Relaxed crystal structures

TaN (Amm2), relaxed in r2SCAN:
{"group": "Amm2", "cell": {"a": 2.907, "b": 14.9, "c": 5.148}, "sites": [["Ta", "2a", 0, 0, 0], ["Ta", "4e", 0.5, 0.101, 0.5027], ["Ta", "4e", 0.5, 0.2011, -0.0103], ["N", "2a", 0, 0, 0.3925], ["N", "4d", 0, 0.1173, 0.8054], ["N", "4d", 0, 0.1986, 0.3246]]}

Ta14N14H (P-6), relaxed in r2SCAN:
{"group": "P-6", "cell": {"a": 7.88, "c": 5.807}, "sites": [["Ta", "2g", 0, 0, 0.2514], ["Ta", "3j", 0.2846, 0.8537, 0], ["Ta", "3j", 0.7109, 0.1323, 0], ["Ta", "3k", 0.2834, 0.8527, 0.5], ["Ta", "3k", 0.708, 0.1394, 0.5], ["N", "6l", 0.2226, 0.2782, 0.2498], ["N", "6l", 0.6235, 0.5295, 0.2533], ["N", "2h", "1/3", "2/3", 0.2498], ["H", "1e", "2/3", "1/3", 0]]}

TaN (P-6m2), relaxed in r2SCAN:
{"group": "P-6m2", "cell": {"a": 8.875, "c": 2.897}, "sites": [["Ta", "1a", 0, 0, 0], ["Ta", "6m", 0.3333, -0.0028, 0.5], ["Ta", "1d", "1/3", "2/3", 0.5], ["Ta", "1f", "2/3", "1/3", 0.5], ["N", "3j", 0.13, 0.87, 0], ["N", "3j", 0.4448, 0.5552, 0], ["N", "3j", 0.7782, 0.2218, 0]]}

TaN (P-6m2), relaxed in r2SCAN:
{"group": "P-6m2", "cell": {"a": 5.994, "c": 2.912}, "sites": [["Ta", "1a", 0, 0, 0], ["Ta", "3k", 0.4965, 0.5035, 0.5], ["N", "3j", 0.191, 0.809, 0], ["N", "1e", "2/3", "1/3", 0]]}

TaN (Pm), relaxed in r2SCAN:
{"group": "Pm", "cell": {"a": 7.858, "b": 2.905, "c": 11.871, "beta": 100.94}, "sites": [["Ta", "1a", 0, 0, 0], ["Ta", "1a", 0.3322, 0, 0.4163], ["Ta", "1b", -0.0009, 0.5, 0.2522], ["Ta", "1b", -0.0065, 0.5, 0.4977], ["Ta", "1b", 0.003, 0.5, 0.7476], ["Ta", "1b", 0.3359, 0.5, 0.168], ["Ta", "1b", 0.3364, 0.5, 0.666], ["Ta", "1b", 0.33, 0.5, 0.9125], ["Ta", "1b", 0.6618, 0.5, 0.0793], ["Ta", "1b", 0.6651, 0.5, 0.3294], ["Ta", "1b", 0.6661, 0.5, 0.5858], ["Ta", "1b", 0.6639, 0.5, 0.8342], ["N", "1a", 0.1307, 0, 0.1642], ["N", "1a", 0.7401, 0, 0.9667], ["N", "1a", 0.1278, 0, 0.8688], ["N", "1a", 0.4633, 0, 0.5781], ["N", "1a", 0.0714, 0, 0.3854], ["N", "1a", 0.4643, 0, 0.2868], ["N", "1a", 0.1101, 0, 0.6352], ["N", "1a", 0.4434, 0, 0.8042], ["N", "1a", 0.4387, 0, 0.0528], ["N", "1a", 0.7773, 0, 0.2182], ["N", "1a", 0.7725, 0, 0.4722], ["N", "1a", 0.781, 0, 0.7235]]}

TaN (Amm2), relaxed in r2SCAN:
{"group": "Amm2", "cell": {"a": 2.901, "b": 11.848, "c": 10.252}, "sites": [["Ta", "2a", 0, 0, 0], ["Ta", "2b", 0.5, 0, 0.5032], ["Ta", "4e", 0.5, 0.1225, 0.253], ["Ta", "4e", 0.5, 0.128, 0.7502], ["Ta", "4e", 0.5, 0.2509, -0.002], ["N", "2a", 0, 0, 0.1956], ["N", "2a", 0, 0, 0.6692], ["N", "4d", 0, 0.1239, 0.42], ["N", "4d", 0, 0.1465, 0.9024], ["N", "4d", 0, 0.2479, 0.165]]}

TaN (Pm), relaxed in revTPSS:
{"group": "Pm", "cell": {"a": 7.845, "b": 2.906, "c": 11.846, "beta": 100.95}, "sites": [["Ta", "1a", 0, 0, 0], ["Ta", "1a", 0.3322, 0, 0.4162], ["Ta", "1b", -0.0008, 0.5, 0.2522], ["Ta", "1b", -0.006, 0.5, 0.4982], ["Ta", "1b", 0.0026, 0.5, 0.748], ["Ta", "1b", 0.3359, 0.5, 0.168], ["Ta", "1b", 0.3358, 0.5, 0.6661], ["Ta", "1b", 0.3303, 0.5, 0.913], ["Ta", "1b", 0.6624, 0.5, 0.0798], ["Ta", "1b", 0.6654, 0.5, 0.33], ["Ta", "1b", 0.6658, 0.5, 0.5855], ["Ta", "1b", 0.6641, 0.5, 0.8342], ["N", "1a", 0.1314, 0, 0.165], ["N", "1a", 0.7387, 0, 0.9666], ["N", "1a", 0.1288, 0, 0.8683], ["N", "1a", 0.4637, 0, 0.5791], ["N", "1a", 0.07, 0, 0.3853], ["N", "1a", 0.4652, 0, 0.2862], ["N", "1a", 0.1098, 0, 0.6358], ["N", "1a", 0.4434, 0, 0.8043], ["N", "1a", 0.4395, 0, 0.0531], ["N", "1a", 0.7773, 0, 0.2188], ["N", "1a", 0.7731, 0, 0.4725], ["N", "1a", 0.7805, 0, 0.7232]]}

TaN (Pm), relaxed in r2SCAN:
{"group": "Pm", "cell": {"a": 7.84, "b": 2.902, "c": 14.806, "beta": 100.87}, "sites": [["Ta", "1a", 0, 0, 0], ["Ta", "1a", 0.6668, 0, 0.4671], ["Ta", "1b", 0.0047, 0.5, 0.2002], ["Ta", "1b", -0.0022, 0.5, 0.3979], ["Ta", "1b", -0.0005, 0.5, 0.6022], ["Ta", "1b", 0.0051, 0.5, 0.8001], ["Ta", "1b", 0.3344, 0.5, 0.1361], ["Ta", "1b", 0.332, 0.5, 0.3354], ["Ta", "1b", 0.3289, 0.5, 0.5325], ["Ta", "1b", 0.3351, 0.5, 0.7321], ["Ta", "1b", 0.332, 0.5, 0.9309], ["Ta", "1b", 0.6625, 0.5, 0.0648], ["Ta", "1b", 0.6713, 0.5, 0.2655], ["Ta", "1b", 0.6705, 0.5, 0.6687], ["Ta", "1b", 0.6638, 0.5, 0.8674], ["N", "1a", 0.1317, 0, 0.1299], ["N", "1a", 0.7396, 0, 0.974], ["N", "1a", 0.1304, 0, 0.896], ["N", "1a", 0.7965, 0, 0.5973], ["N", "1a", 0.4066, 0, 0.4417], ["N", "1a", 0.796, 0, 0.3623], ["N", "1a", 0.1115, 0, 0.3112], ["N", "1a", 0.1064, 0, 0.5116], ["N", "1a", 0.1144, 0, 0.7104], ["N", "1a", 0.4491, 0, 0.2464], ["N", "1a", 0.4457, 0, 0.6437], ["N", "1a", 0.4449, 0, 0.8425], ["N", "1a", 0.4407, 0, 0.0449], ["N", "1a", 0.7786, 0, 0.1751], ["N", "1a", 0.7792, 0, 0.7802]]}

Ta36N36H (Pm), no spin, relaxed in r2SCAN:
{"group": "Pm", "cell": {"a": 7.864, "b": 8.719, "c": 11.889, "beta": 100.91}, "sites": [["Ta", "1a", 0, 0, 0], ["Ta", "2c", -0.0002, 0.3339, -0.0005], ["Ta", "1a", 0.3334, 0, 0.4177], ["Ta", "2c", 0.3341, 0.3304, 0.4188], ["Ta", "1b", -0.0068, 0.5, 0.2509], ["Ta", "2c", -0.0014, 0.1667, 0.2525], ["Ta", "1b", -0.0067, 0.5, 0.4982], ["Ta", "2c", -0.0061, 0.1667, 0.4983], ["Ta", "1b", 0.0037, 0.5, 0.7479], ["Ta", "2c", 0.0035, 0.1666, 0.7481], ["Ta", "1b", 0.3376, 0.5, 0.1645], ["Ta", "2c", 0.3362, 0.1667, 0.1679], ["Ta", "1b", 0.3367, 0.5, 0.6669], ["Ta", "2c", 0.337, 0.1665, 0.6669], ["Ta", "1b", 0.3305, 0.5, 0.9122], ["Ta", "2c", 0.3304, 0.1667, 0.9127], ["Ta", "1b", 0.662, 0.5, 0.0794], ["Ta", "2c", 0.6621, 0.1667, 0.0796], ["Ta", "1b", 0.6646, 0.5, 0.33], ["Ta", "2c", 0.6651, 0.1666, 0.3299], ["Ta", "1b", 0.6674, 0.5, 0.5868], ["Ta", "2c", 0.6672, 0.1665, 0.5866], ["Ta", "1b", 0.6641, 0.5, 0.8344], ["Ta", "2c", 0.6643, 0.1666, 0.8346], ["N", "1a", 0.1307, 0, 0.1644], ["N", "2c", 0.1301, 0.3345, 0.1636], ["N", "1a", 0.7405, 0, 0.9671], ["N", "2c", 0.7404, 0.3329, 0.967], ["N", "1a", 0.1282, 0, 0.8693], ["N", "2c", 0.1283, 0.333, 0.869], ["N", "1a", 0.4643, 0, 0.5792], ["N", "2c", 0.4644, 0.3325, 0.5794], ["N", "1a", 0.0721, 0, 0.3857], ["N", "2c", 0.0716, 0.3329, 0.3861], ["N", "1a", 0.4639, 0, 0.2873], ["N", "2c", 0.4646, 0.3327, 0.2875], ["N", "1a", 0.1105, 0, 0.6357], ["N", "2c", 0.1106, 0.3334, 0.6355], ["N", "1a", 0.444, 0, 0.8047], ["N", "2c", 0.4438, 0.3332, 0.8046], ["N", "1a", 0.4392, 0, 0.0532], ["N", "2c", 0.4385, 0.3337, 0.0529], ["N", "1a", 0.777, 0, 0.2189], ["N", "2c", 0.7774, 0.3336, 0.2186], ["N", "1a", 0.773, 0, 0.4726], ["N", "2c", 0.7727, 0.3334, 0.4729], ["N", "1a", 0.7815, 0, 0.724], ["N", "2c", 0.7815, 0.3333, 0.7239], ["H", "1b", 0.2528, 0.5, 0.3172]]}
